Relaxed structures from a DFT study of the aqueous equilibrium [In(NH2OH)(H2O)5]³⁺ + NH2OH ⇌ [In(NH2OH)2(H2O)4]³⁺ + H2O; ligand, in any protonation state: hydroxylamine

They can include metastable forms and fragments. Learned potentials proposed many of the starting structures.

A dissolved species (14 H, 1 In, 2 N and 6 O atoms, charge +3, singlet), relaxed in B3LYP-D4 in a continuum of water:
23
pbc="F F F"
In -0.021 0.57 0.11
N -1.075 -2.304 -0.105
O -1.004 -1.111 -0.813
H -1.874 -2.301 0.55
H -1.206 -3.087 -0.764
N 1.243 -0.509 -2.39
O 1.302 0.61 -1.561
H 1.154 -0.215 -3.375
H 0.422 -1.104 -2.146
O -1.534 1.93 -0.778
O 1.043 2.361 0.844
O 1.227 -0.952 1.207
O -1.243 0.517 1.958
H -0.213 -2.481 0.441
H 2.099 -1.077 -2.3
H -1.597 2.81 -0.367
H -2.441 1.579 -0.81
H 1.984 2.402 0.597
H 1.008 2.497 1.807
H 2.152 -1.01 0.91
H 1.254 -0.891 2.178
H -0.752 0.558 2.798
H -1.927 1.208 2.01

A dissolved species (16 H, 1 In, 2 N and 7 O atoms, charge +3, singlet), relaxed in B3LYP-D4 in a continuum of water:
26
pbc="F F F"
In 0.313 -0.108 0.12
N -2.693 -0.049 0.436
O -1.581 0.77 0.591
H -2.737 -0.443 -0.52
H -2.672 -0.842 1.098
N 0.899 2.207 -1.788
O 1.246 0.888 -1.524
H 1.655 2.658 -2.325
H 0.032 2.268 -2.344
O 1.845 -1.662 -0.537
O 1.704 -0.202 1.878
O -0.985 -1.106 -1.57
O -0.623 -1.921 1.2
O 0.618 2.197 0.95
H 1.37 0.229 2.684
H 1.57 -2.578 -0.362
H -0.906 -2.072 -1.642
H 1.418 2.38 1.468
H -0.239 -2.112 2.072
H 0.762 2.729 -0.899
H -3.546 0.502 0.61
H 2.057 -1.629 -1.486
H 1.962 -1.103 2.142
H -0.75 -0.757 -2.446
H -0.127 2.516 1.485
H -0.59 -2.76 0.708

A dissolved species (14 H, 1 In, 2 N and 6 O atoms, charge +3, singlet), relaxed in B3LYP-D4 in a continuum of water:
23
pbc="F F F"
In 0.028 0.433 0.296
N -2.721 0.084 -0.926
O -1.911 1.034 -0.317
H -2.61 -0.852 -0.495
H -3.708 0.368 -0.829
N 2.697 -1.004 0.259
O 1.974 -0.057 0.973
H 2.506 -0.95 -0.758
H 3.705 -0.844 0.408
O -0.842 -1.64 0.536
O -0.441 0.989 2.397
O 0.685 -0.299 -1.739
O 0.661 2.531 -0.088
H 0.14 -0.995 -2.145
H -0.34 -2.366 0.125
H -1.39 0.988 2.614
H 1.615 2.648 -0.24
H 0.211 2.971 -0.83
H -2.512 -0.003 -1.934
H -0.006 0.445 3.077
H 0.788 0.396 -2.413
H -1.006 -1.911 1.457
H 2.477 -1.963 0.573

A dissolved species with 12 outer waters (38 H, 1 In, 2 N and 18 O atoms, charge +3, singlet), relaxed in B3LYP-D4 in a continuum of water:
59
pbc="F F F"
In -0.363 0.618 -0.849
N -2.017 -1.98 -0.879
O -1.934 -0.758 -1.543
H -2.462 -1.845 0.063
H -2.579 -2.639 -1.436
N 0.033 -0.397 -3.662
O 0.208 0.769 -2.911
H -0.076 -0.141 -4.672
H -0.81 -0.907 -3.342
O -1.738 2.308 -1.05
O 1.271 1.981 -0.332
O 0.803 -1.293 -0.58
O -0.777 0.373 1.326
H -1.071 -2.377 -0.747
H 0.86 -1.014 -3.545
H -1.759 2.996 -0.32
H -2.664 1.991 -1.208
H 2.157 1.504 -0.272
H 1.108 2.383 0.559
H 1.538 -1.416 -1.233
H 1.157 -1.371 0.345
H -0.062 -0.21 1.718
H -1.644 -0.098 1.493
O 1.018 -3.268 3.759
H 0.923 -4.122 3.308
H 0.241 -3.21 4.338
O -4.018 0.928 -1.504
H -4.499 0.998 -2.343
H -3.384 0.169 -1.602
O 1.271 -1.153 2.036
H 1.175 -1.915 2.657
H 2.065 -0.638 2.321
O 3.57 0.715 -0.119
H 3.614 0.555 0.856
H 3.467 -0.164 -0.516
O -5.14 0.514 0.951
H -5.986 0.045 0.888
H -4.868 0.69 0.017
O 2.509 -1.546 -2.648
H 2.922 -2.406 -2.825
H 3.218 -0.893 -2.763
O 3.471 0.36 2.595
H 3.303 1.184 3.079
H 4.234 -0.075 3.054
O -0.17 0.449 -6.341
H -0.794 1.185 -6.451
H -0.479 -0.227 -6.965
O 5.56 -0.859 3.847
H 6.361 -0.892 3.3
H 5.376 -1.787 4.064
O -1.666 4.182 0.817
H -2.462 4.226 1.368
H -0.961 3.823 1.406
O -3.027 -1.03 1.558
H -3.167 -1.548 2.365
H -3.859 -0.5 1.411
O 0.339 2.818 2.082
H 0.79 2.957 2.929
H -0.126 1.957 2.149

A dissolved species with 12 outer waters (40 H, 1 In, 2 N and 19 O atoms, charge +3, singlet), relaxed in B3LYP-D4 in a continuum of water:
62
pbc="F F F"
In 0.371 0.545 0.177
N -2.701 0.847 -0.141
O -1.616 1.649 0.193
H -2.38 0.054 -0.737
H -3.139 0.452 0.704
N -0.251 2.795 -1.869
O 0.714 1.826 -1.603
H 0.153 3.74 -1.806
H -0.655 2.638 -2.827
O 2.225 -0.356 -0.696
O 1.724 -0.053 1.99
O -0.754 -0.807 -1.26
O -0.99 -0.712 1.527
O 0.866 2.522 1.164
H 1.198 0.12 2.804
H 2.258 -1.352 -0.665
H -0.664 -1.786 -1.077
H 1.777 2.541 1.554
H -0.9 -0.351 2.442
H -1.019 2.698 -1.168
H -3.407 1.394 -0.654
H 2.356 -0.125 -1.648
H 1.964 -1.018 2.017
H -0.54 -0.691 -2.223
H 0.22 2.738 1.881
H -0.763 -1.674 1.623
O 2.209 0.532 -3.292
H 2.918 0.991 -3.765
H 1.67 1.228 -2.819
O -0.254 0.536 3.838
H -0.486 0.326 4.755
H -0.685 1.399 3.62
O -2.634 5.008 3.5
H -2.484 5.777 2.927
H -3.6 4.93 3.552
O -1.253 1.991 -4.36
H -0.982 1.045 -4.287
H -2.221 1.976 -4.409
O -0.347 -3.306 1.924
H 0.613 -3.232 2.143
H -0.77 -3.775 2.658
O -0.387 -3.399 -0.798
H -0.521 -3.553 0.165
H -0.924 -4.068 -1.286
O 2.274 -3.031 -0.656
H 1.337 -3.301 -0.844
H 2.842 -3.503 -1.282
O 3.373 2.165 2.149
H 3.085 1.228 2.111
H 4.057 2.253 1.467
O -0.204 -0.52 -3.895
H -0.295 -1.3 -4.463
H 0.753 -0.28 -3.895
O 2.297 -2.692 2.024
H 2.477 -2.935 1.083
H 3.034 -3.036 2.55
O -1.341 2.72 2.694
H -1.833 3.539 2.939
H -1.7 2.395 1.835
O -1.857 -5.264 -2.169
H -1.457 -5.512 -3.019
H -2.75 -4.964 -2.399
